Relaxed crystal structures

Ti3CuC2 (P63/mmc), relaxed in r2SCAN:
{"group": "P6_3/mmc", "cell": {"a": 3.059, "c": 17.807}, "sites": [["Ti", "2a", 0, 0, 0], ["Ti", "4f", "1/3", "2/3", 0.1344], ["Cu", "2b", 0, 0, 0.25], ["C", "4f", "1/3", "2/3", 0.5727]]}

Ti3CuC2 (P63/mmc), no spin, relaxed in r2SCAN:
{"group": "P6_3/mmc", "cell": {"a": 3.053, "c": 17.867}, "sites": [["Ti", "2a", 0, 0, 0], ["Ti", "4f", "1/3", "2/3", 0.1345], ["Cu", "2b", 0, 0, 0.25], ["C", "4f", "1/3", "2/3", 0.5725]]}

Ti3CuC2 (P63/mmc), relaxed in PBEsol:
{"group": "P6_3/mmc", "cell": {"a": 3.033, "c": 17.68}, "sites": [["Ti", "2a", 0, 0, 0], ["Ti", "4f", "1/3", "2/3", 0.1346], ["Cu", "2b", 0, 0, 0.25], ["C", "4f", "1/3", "2/3", 0.5726]]}

Ti3Au3C2 (P63/mmc), relaxed in r2SCAN:
{"group": "P6_3/mmc", "cell": {"a": 3.082, "c": 27.223}, "sites": [["Ti", "2a", 0, 0, 0], ["Ti", "4f", "1/3", "2/3", 0.0869], ["Au", "4e", 0, 0, 0.1652], ["Au", "2d", "1/3", "2/3", 0.75], ["C", "4f", "1/3", "2/3", 0.5475]]}

Ti3ZnC2 (P63/mmc), relaxed in r2SCAN:
{"group": "P6_3/mmc", "cell": {"a": 3.065, "c": 18.518}, "sites": [["Ti", "2a", 0, 0, 0], ["Ti", "4f", "1/3", "2/3", 0.1283], ["Zn", "2b", 0, 0, 0.25], ["C", "4f", "1/3", "2/3", 0.5701]]}

Ti2Mo2GaC3 (P63/mmc), relaxed in r2SCAN:
{"group": "P6_3/mmc", "cell": {"a": 3.019, "c": 23.424}, "sites": [["Ti", "4f", "1/3", "2/3", 0.0538], ["Mo", "4e", 0, 0, 0.1592], ["Ga", "2c", "1/3", "2/3", 0.25], ["C", "2a", 0, 0, 0], ["C", "4f", "1/3", "2/3", 0.6082]]}

Mo4GaC3 (P63/mmc), relaxed in r2SCAN:
{"group": "P6_3/mmc", "cell": {"a": 3.119, "c": 22.916}, "sites": [["Mo", "4f", "1/3", "2/3", 0.0573], ["Mo", "4e", 0, 0, 0.1544], ["Ga", "2c", "1/3", "2/3", 0.25], ["C", "2a", 0, 0, 0], ["C", "4f", "1/3", "2/3", 0.6115]]}

Ti3AuGa2C2 (P63/mmc), relaxed in r2SCAN:
{"group": "P6_3/mmc", "cell": {"a": 3.083, "c": 26.513}, "sites": [["Ti", "2a", 0, 0, 0], ["Ti", "4f", "1/3", "2/3", 0.0885], ["Ga", "4e", 0, 0, 0.1714], ["Au", "2d", "1/3", "2/3", 0.75], ["C", "4f", "1/3", "2/3", 0.5488]]}

Ti3Au4C2 (P63/mmc), relaxed in r2SCAN:
{"group": "P6_3/mmc", "cell": {"a": 3.046, "c": 32.995}, "sites": [["Ti", "2a", 0, 0, 0], ["Ti", "4f", "1/3", "2/3", 0.0723], ["Au", "4e", 0, 0, 0.1375], ["Au", "4f", "1/3", "2/3", 0.7082], ["C", "4f", "1/3", "2/3", 0.5393]]}

Ti4AlC3 (P63/mmc), relaxed in r2SCAN:
{"group": "P6_3/mmc", "cell": {"a": 3.073, "c": 23.564}, "sites": [["Ti", "4f", "1/3", "2/3", 0.0509], ["Ti", "4e", 0, 0, 0.1531], ["Al", "2c", "1/3", "2/3", 0.25], ["C", "2a", 0, 0, 0], ["C", "4f", "1/3", "2/3", 0.6081]]}

HfTi2AlC2 (P63/mmc), relaxed in r2SCAN:
{"group": "P6_3/mmc", "cell": {"a": 3.152, "c": 18.983}, "sites": [["Hf", "2a", 0, 0, 0], ["Ti", "4f", "1/3", "2/3", 0.1304], ["Al", "2b", 0, 0, 0.25], ["C", "4f", "1/3", "2/3", 0.5751]]}

Ti3Mo2Au3C4 (P63/mmc), relaxed in r2SCAN:
{"group": "P6_3/mmc", "cell": {"a": 3.022, "c": 38.281}, "sites": [["Ti", "2a", 0, 0, 0], ["Ti", "4f", "1/3", "2/3", 0.0653], ["Mo", "4f", "1/3", "2/3", 0.6295], ["Au", "4f", "1/3", "2/3", 0.1898], ["Au", "2b", 0, 0, 0.25], ["C", "4f", "1/3", "2/3", 0.5329], ["C", "4e", 0, 0, 0.0992]]}

Ti3Nb2Au3C4 (P63/mmc), relaxed in PBEsol:
{"group": "P6_3/mmc", "cell": {"a": 3.074, "c": 37.367}, "sites": [["Ti", "2a", 0, 0, 0], ["Ti", "4f", "1/3", "2/3", 0.0647], ["Nb", "4f", "1/3", "2/3", 0.6307], ["Au", "4f", "1/3", "2/3", 0.1903], ["Au", "2b", 0, 0, 0.25], ["C", "4f", "1/3", "2/3", 0.5329], ["C", "4e", 0, 0, 0.0994]]}

Ti2Mo2ZnC3 (P63/mmc), relaxed in r2SCAN:
{"group": "P6_3/mmc", "cell": {"a": 3.004, "c": 23.671}, "sites": [["Ti", "4f", "1/3", "2/3", 0.0532], ["Mo", "4e", 0, 0, 0.1581], ["Zn", "2c", "1/3", "2/3", 0.25], ["C", "2a", 0, 0, 0], ["C", "4f", "1/3", "2/3", 0.6078]]}

Ti4Ag2Au3C3 (P63/mmc), relaxed in PBEsol:
{"group": "P6_3/mmc", "cell": {"a": 3.028, "c": 41.06}, "sites": [["Ti", "4f", "1/3", "2/3", 0.0291], ["Ti", "4e", 0, 0, 0.0877], ["Au", "4f", "1/3", "2/3", 0.1403], ["Ag", "4f", "1/3", "2/3", 0.6957], ["Au", "2b", 0, 0, 0.25], ["C", "2a", 0, 0, 0], ["C", "4f", "1/3", "2/3", 0.5615]]}

Ti4Ag2Au3C3 (P63/mmc), relaxed in r2SCAN:
{"group": "P6_3/mmc", "cell": {"a": 3.064, "c": 41.342}, "sites": [["Ti", "4f", "1/3", "2/3", 0.0291], ["Ti", "4e", 0, 0, 0.0875], ["Au", "4f", "1/3", "2/3", 0.1397], ["Ag", "4f", "1/3", "2/3", 0.6955], ["Au", "2b", 0, 0, 0.25], ["C", "2a", 0, 0, 0], ["C", "4f", "1/3", "2/3", 0.5617]]}

Ti4Cu2Au3C3 (P63/mmc), relaxed in r2SCAN:
{"group": "P6_3/mmc", "cell": {"a": 3.063, "c": 38.902}, "sites": [["Ti", "4f", "1/3", "2/3", 0.0309], ["Ti", "4e", 0, 0, 0.093], ["Au", "4f", "1/3", "2/3", 0.1492], ["Cu", "4f", "1/3", "2/3", 0.7002], ["Au", "2b", 0, 0, 0.25], ["C", "2a", 0, 0, 0], ["C", "4f", "1/3", "2/3", 0.5656]]}
